Relaxed structures: R-3m PdCoO2(0001) on Fm-3m CaO(100)

5 cells of PdCoO2(0001) on 3 of CaO(100), with [10-10] along [001]; the film is strained by +2.1% and −1.8% in the plane and +0.2% along its normal. The learned potential PET-MAD placed the film on the substrate, for up to three pairs of terminations. DFT then relaxed up to 6 Å on each side of the interface, with the rest of the substrate held and the rest of the film rigid, and the same atoms of each slab alone.

The strained slab of R-3m PdCoO2(0001) alone (10 Co, 20 O and 10 Pd atoms), relaxed in r2SCAN+rVV10:
40
Lattice="3.3892 3.3892 0 -6.7783 3.3892 0 0 0 23.04" pbc="T T F"
Pd -0.984 1.05 6.628
Pd 1.727 1.728 6.628
Pd -3.018 3.084 6.628
Pd -0.306 3.762 6.629
Pd -2.34 5.795 6.628
O -1.008 1.022 8.669
O -3.041 3.056 8.669
O -0.33 3.734 8.669
O -5.074 5.089 8.669
O -2.363 5.767 8.669
Co -2.577 1.486 9.626
Co 0.134 2.163 9.625
Co -4.611 3.519 9.625
Co -1.9 4.197 9.625
Co -3.933 6.231 9.626
O -1.435 2.628 10.587
O 1.275 3.305 10.587
O -6.18 3.983 10.587
O -3.469 4.661 10.587
O -0.758 5.338 10.587
Pd -1.439 2.623 12.589
Pd 1.272 3.301 12.589
Pd -6.184 3.979 12.589
Pd -3.473 4.657 12.589
Pd -0.761 5.335 12.589
O -1.443 2.62 14.554
O 1.269 3.298 14.554
O -6.188 3.975 14.554
O -3.476 4.653 14.554
O -0.765 5.331 14.554
Co -0.979 1.051 15.538
Co -3.013 3.084 15.538
Co -0.301 3.762 15.538
Co -5.046 5.118 15.538
Co -2.335 5.795 15.538
O -2.553 1.51 16.403
O 0.158 2.188 16.403
O -4.587 3.544 16.403
O -1.875 4.222 16.403
O -3.909 6.255 16.403

The interface (24 Ca, 10 Co, 44 O and 10 Pd atoms), relaxed in r2SCAN+rVV10:
88
Lattice="3.3892 3.3892 0 -6.7783 3.3892 0 0 0 43.2" pbc="T T F"
Ca -1.694 1.692 7.114
O -3.39 3.386 7.145
O -0.001 3.386 7.145
Ca -5.083 5.081 7.114
Ca -1.694 5.081 7.114
O -3.39 6.775 7.145
O -1.695 1.694 9.49
O 1.694 1.694 9.49
Ca -3.389 3.388 9.48
Ca 0.001 3.388 9.48
O -1.695 5.084 9.49
Ca -3.389 6.777 9.48
O 0 0 11.872
Ca -1.695 1.695 11.872
Ca 1.695 1.695 11.872
O -3.389 3.389 11.872
O 0 3.389 11.872
Ca -1.695 5.084 11.872
Ca 0 0 14.268
O -1.695 1.695 14.268
O 1.695 1.695 14.268
Ca -3.389 3.389 14.268
Ca 0 3.389 14.268
O -1.695 5.084 14.268
O 0 0 16.665
Ca -1.695 1.695 16.665
Ca 1.695 1.695 16.665
O -3.389 3.389 16.665
O 0 3.389 16.665
Ca -1.695 5.084 16.665
Ca 0 0 19.061
O -1.695 1.695 19.061
O 1.695 1.695 19.061
Ca -3.389 3.389 19.061
Ca 0 3.389 19.061
O -1.695 5.084 19.061
O 0.005 0.005 21.439
O -3.389 3.391 21.438
O 0.003 3.392 21.437
Ca -1.693 1.699 21.469
Ca 1.7 1.7 21.468
Ca -1.693 5.084 21.469
O -1.683 1.707 23.709
O 1.707 1.708 23.71
O -1.685 5.095 23.71
Ca 0.02 0.02 24.006
Ca -3.392 3.389 24.036
Ca 0.008 3.397 24.023
O -0.225 2.066 26.206
O 2.491 2.753 26.22
O -4.976 3.411 26.198
O -2.282 4.072 26.208
O 0.424 4.761 26.2
Co -1.81 2.508 27.141
Co -3.843 4.555 27.149
Co -1.14 5.223 27.14
Co 0.236 0.495 27.161
Co 0.911 3.199 27.155
O -1.337 0.953 28.12
O 1.377 1.636 28.123
O -3.384 2.975 28.108
O -0.67 3.654 28.111
O -2.699 5.697 28.117
Pd -1.347 0.945 30.096
Pd 1.367 1.624 30.098
Pd -3.386 2.972 30.091
Pd -0.674 3.65 30.092
Pd -2.704 5.688 30.095
O -1.354 0.936 32.098
O 1.358 1.614 32.098
O -3.387 2.97 32.098
O -0.676 3.648 32.098
O -2.709 5.681 32.098
Co -0.212 2.078 33.052
Co 2.499 2.756 33.052
Co -4.957 3.434 33.052
Co -2.245 4.112 33.052
Co 0.466 4.789 33.052
O 0.252 0.508 33.989
O -1.781 2.541 33.989
O 0.93 3.219 33.989
O -3.815 4.575 33.989
O -1.104 5.253 33.989
Pd 0.254 0.513 36.052
Pd -1.779 2.547 36.052
Pd 0.932 3.225 36.052
Pd -3.813 4.58 36.052
Pd -1.101 5.258 36.052

The strained slab of R-3m PdCoO2(0001) alone (10 Co, 20 O and 10 Pd atoms), relaxed in r2SCAN+rVV10:
40
Lattice="3.3892 3.3892 0 -6.7783 3.3892 0 0 0 23.04" pbc="T T F"
O -0.225 2.069 6.608
O 2.486 2.747 6.608
O -4.97 3.425 6.608
O -2.259 4.103 6.608
O 0.453 4.781 6.608
Co 0.236 0.495 7.488
Co -1.798 2.529 7.488
Co 0.913 3.207 7.488
Co -3.832 4.562 7.488
Co -1.12 5.24 7.488
O -1.333 0.96 8.471
O 1.378 1.638 8.471
O -3.366 2.994 8.471
O -0.655 3.672 8.471
O -2.689 5.705 8.471
Pd -1.341 0.952 10.448
Pd 1.371 1.63 10.448
Pd -3.374 2.985 10.448
Pd -0.663 3.663 10.448
Pd -2.696 5.697 10.448
O -1.345 0.945 12.45
O 1.367 1.623 12.45
O -3.378 2.979 12.45
O -0.667 3.657 12.45
O -2.7 5.69 12.45
Co -0.203 2.087 13.404
Co 2.508 2.765 13.404
Co -4.948 3.443 13.404
Co -2.236 4.121 13.404
Co 0.475 4.798 13.404
O 0.261 0.517 14.341
O -1.773 2.55 14.341
O 0.939 3.228 14.341
O -3.806 4.584 14.341
O -1.095 5.262 14.341
Pd 0.263 0.522 16.405
Pd -1.77 2.556 16.405
Pd 0.941 3.234 16.405
Pd -3.804 4.589 16.405
Pd -1.092 5.267 16.405
